Relaxed structures from a DFT study of the fcc Ir(111) / C40 VSi2(0001) junction

They can include metastable forms and reference structures, such as a clean host or a free molecule. Learned potentials proposed many of the starting structures, and made any amorphous part.

The stack (15 Ir, 10 Si and 5 V atoms), relaxed in r2SCAN under constraints:
30
Lattice="4.6194 0 0 -2.3097 4.0006 0 0 0 33" pbc="T T F"
Ir 3.08 0 6.5
Ir 0.77 1.334 6.5
Ir -1.54 2.667 6.5
Ir 1.54 0 8.742
Ir -0.77 1.334 8.742
Ir 1.54 2.667 8.742
Ir 2.302 1.331 10.952
Ir -0.002 2.667 10.968
Ir 2.307 3.996 10.977
Ir 3.074 0.014 13.201
Ir 0.75 1.336 13.217
Ir 3.076 2.656 13.19
Ir 1.576 0 15.418
Ir 1.583 2.661 15.419
Ir -0.725 1.327 15.798
Si -0.736 2.787 17.629
Si 1.631 3.876 17.631
V 1.604 1.335 17.66
Si 0.41 0.695 19.724
Si 2.795 1.968 19.722
V 0.448 3.331 19.719
Si 2.785 0.681 21.82
Si 0.424 1.982 21.82
V -1.86 3.331 21.804
Si 3.914 0.033 23.907
V 1.604 1.331 23.907
Si -0.706 2.629 23.907
Si 0.418 0.682 26.002
Si 2.79 1.98 26.002
V 0.449 3.332 26.002

The stack (15 Ir, 10 Si and 5 V atoms), relaxed in r2SCAN under constraints:
30
Lattice="4.6194 0 0 -2.3097 4.0006 0 0 0 33" pbc="T T F"
Ir 3.08 0 6.5
Ir 0.77 1.334 6.5
Ir -1.54 2.667 6.5
Ir 1.54 0 8.742
Ir -0.77 1.334 8.742
Ir 1.54 2.667 8.742
Ir 2.314 1.327 10.953
Ir -0.001 2.664 10.969
Ir -2.306 3.997 10.976
Ir 0.781 1.34 13.194
Ir 3.073 2.663 13.198
Ir 0.78 3.987 13.215
Ir 1.53 0.044 15.42
Ir -0.787 1.371 15.422
Ir 1.527 2.714 15.792
Si 0.284 1.968 17.632
Si -1.864 3.471 17.633
V 2.668 0.723 17.672
Si 3.866 0.052 19.73
Si 1.475 1.39 19.729
V -0.794 2.721 19.727
Si 1.551 0.062 21.82
Si 3.793 1.379 21.82
V 1.518 2.721 21.815
V 0.362 0.72 23.901
Si 2.672 2.018 23.901
Si 0.362 3.423 23.901
Si 3.796 0.071 25.997
Si 1.548 1.369 25.997
V -0.792 2.72 25.997

The stack (15 Ir, 10 Si and 5 V atoms), relaxed in r2SCAN under constraints:
30
Lattice="4.6194 0 0 -2.3097 4.0006 0 0 0 33" pbc="T T F"
Ir 3.08 0 6.5
Ir 0.77 1.334 6.5
Ir -1.54 2.667 6.5
Ir 1.54 0 8.742
Ir -0.77 1.334 8.742
Ir 1.54 2.667 8.742
Ir 0.004 0.002 10.951
Ir 2.312 1.332 10.976
Ir -0.001 2.667 10.97
Ir 0.778 1.35 13.217
Ir 3.07 2.676 13.198
Ir 0.783 3.997 13.193
Ir 3.835 1.295 15.422
Ir -0.787 3.966 15.422
Ir 1.524 2.623 15.794
Si 2.75 1.862 17.641
Si 0.279 3.366 17.64
V 0.355 0.612 17.662
Si 1.544 1.272 19.744
V -0.797 2.612 19.735
Si 1.48 3.953 19.743
Si 3.794 1.264 21.84
V 1.512 2.612 21.842
Si -0.771 3.96 21.84
V 0.357 0.612 23.935
Si 2.667 1.91 23.935
Si 0.357 3.315 23.935
Si 1.543 1.261 26.03
V -0.798 2.612 26.03
Si 1.481 3.963 26.03

The stack (15 Ir, 10 Si and 5 V atoms), relaxed in r2SCAN under constraints:
30
Lattice="4.6194 0 0 -2.3097 4.0006 0 0 0 33" pbc="T T F"
Ir 3.08 0 6.5
Ir 0.77 1.334 6.5
Ir -1.54 2.667 6.5
Ir 1.54 0 8.742
Ir -0.77 1.334 8.742
Ir 1.54 2.667 8.742
Ir 2.31 1.335 10.974
Ir 0.006 2.672 10.951
Ir -2.306 3.998 10.972
Ir 3.089 0.018 13.22
Ir 0.763 1.346 13.194
Ir -1.526 2.665 13.195
Ir 1.517 2.635 15.42
Ir -0.79 3.966 15.419
Ir 3.822 1.295 15.806
V 0.354 3.28 17.628
Si 0.48 0.587 17.662
Si 2.535 1.979 17.662
Si 2.657 0.589 19.789
Si 0.357 1.978 19.788
V 2.662 3.283 19.779
Si 0.395 0.623 21.899
Si 2.618 1.945 21.899
V 0.352 3.285 21.954
V 3.816 1.284 24.008
Si 1.506 2.582 24.008
Si -0.804 3.987 24.008
Si 2.63 0.635 26.103
Si 0.382 1.933 26.103
V 2.661 3.284 26.103

The stack (15 Ir, 10 Si and 5 V atoms, net moment 1.9 μB), relaxed in r2SCAN under constraints:
30
Lattice="4.6194 0 0 -2.3097 4.0006 0 0 0 33" pbc="T T F"
Ir 3.08 0 6.5
Ir 0.77 1.334 6.5
Ir -1.54 2.667 6.5
Ir 1.54 0 8.742
Ir -0.77 1.334 8.742
Ir 1.54 2.667 8.742
Ir 0.004 0.004 10.951
Ir 2.312 1.335 10.975
Ir -0.001 2.669 10.969
Ir 3.093 0 13.192
Ir 0.778 1.354 13.214
Ir 3.07 2.68 13.198
Ir 3.834 1.298 15.42
Ir -0.788 3.97 15.419
Ir 1.523 2.627 15.794
Si 2.748 1.864 17.64
Si 0.277 3.368 17.639
V 0.354 0.615 17.66
Si 1.544 1.273 19.741
V -0.797 2.613 19.735
Si 1.479 3.953 19.739
Si 3.795 1.262 21.836
V 1.513 2.614 21.843
Si -0.771 3.964 21.837
V 0.357 0.612 23.935
Si 2.667 1.91 23.935
Si 0.357 3.315 23.935
Si 1.543 1.261 26.03
V -0.798 2.612 26.03
Si 1.481 3.963 26.03

One of the parted halves (15 Ir atoms), relaxed in r2SCAN with the first 6 atoms held:
15
Lattice="4.6194 0 0 -2.3097 4.0006 0 0 0 33" pbc="T T F"
Ir 3.08 0 6.5
Ir 0.77 1.334 6.5
Ir -1.54 2.667 6.5
Ir 1.54 0 8.742
Ir -0.77 1.334 8.742
Ir 1.54 2.667 8.742
Ir 2.312 1.333 10.974
Ir 0.003 2.666 10.974
Ir -2.307 4 10.974
Ir 0.774 1.331 13.212
Ir -1.536 2.664 13.213
Ir 0.774 3.998 13.213
Ir 1.546 0.001 15.414
Ir -0.764 1.334 15.414
Ir 1.546 2.668 15.414

One of the parted halves (10 Si and 5 V atoms), relaxed in r2SCAN with the first 6 atoms held:
15
Lattice="4.6194 0 0 -2.3097 4.0006 0 0 0 33" pbc="T T F"
V 0.357 0.612 23.935
Si 2.667 1.91 23.935
Si 0.357 3.315 23.935
Si 1.543 1.261 26.03
V -0.798 2.612 26.03
Si 1.481 3.963 26.03
Si 2.692 2 17.591
Si 0.335 3.214 17.591
V 0.359 0.605 17.735
Si 1.551 1.262 19.728
Si 1.468 3.964 19.729
V -0.802 2.615 19.77
Si 3.798 1.257 21.842
V 1.513 2.613 21.841
Si -0.774 3.969 21.842

One of the parted halves (10 Si and 5 V atoms, net moment 3.6 μB), relaxed in r2SCAN with the first 6 atoms held:
15
Lattice="4.6194 0 0 -2.3097 4.0006 0 0 0 33" pbc="T T F"
V 0.357 0.612 23.935
Si 2.667 1.91 23.935
Si 0.357 3.315 23.935
Si 1.543 1.261 26.03
V -0.798 2.612 26.03
Si 1.481 3.963 26.03
Si 2.701 1.977 17.605
Si 0.332 3.249 17.604
V 0.362 0.613 17.685
Si 1.551 1.267 19.733
Si 1.48 3.96 19.733
V -0.794 2.614 19.759
Si 3.795 1.259 21.839
V 1.514 2.613 21.841
Si -0.768 3.969 21.839
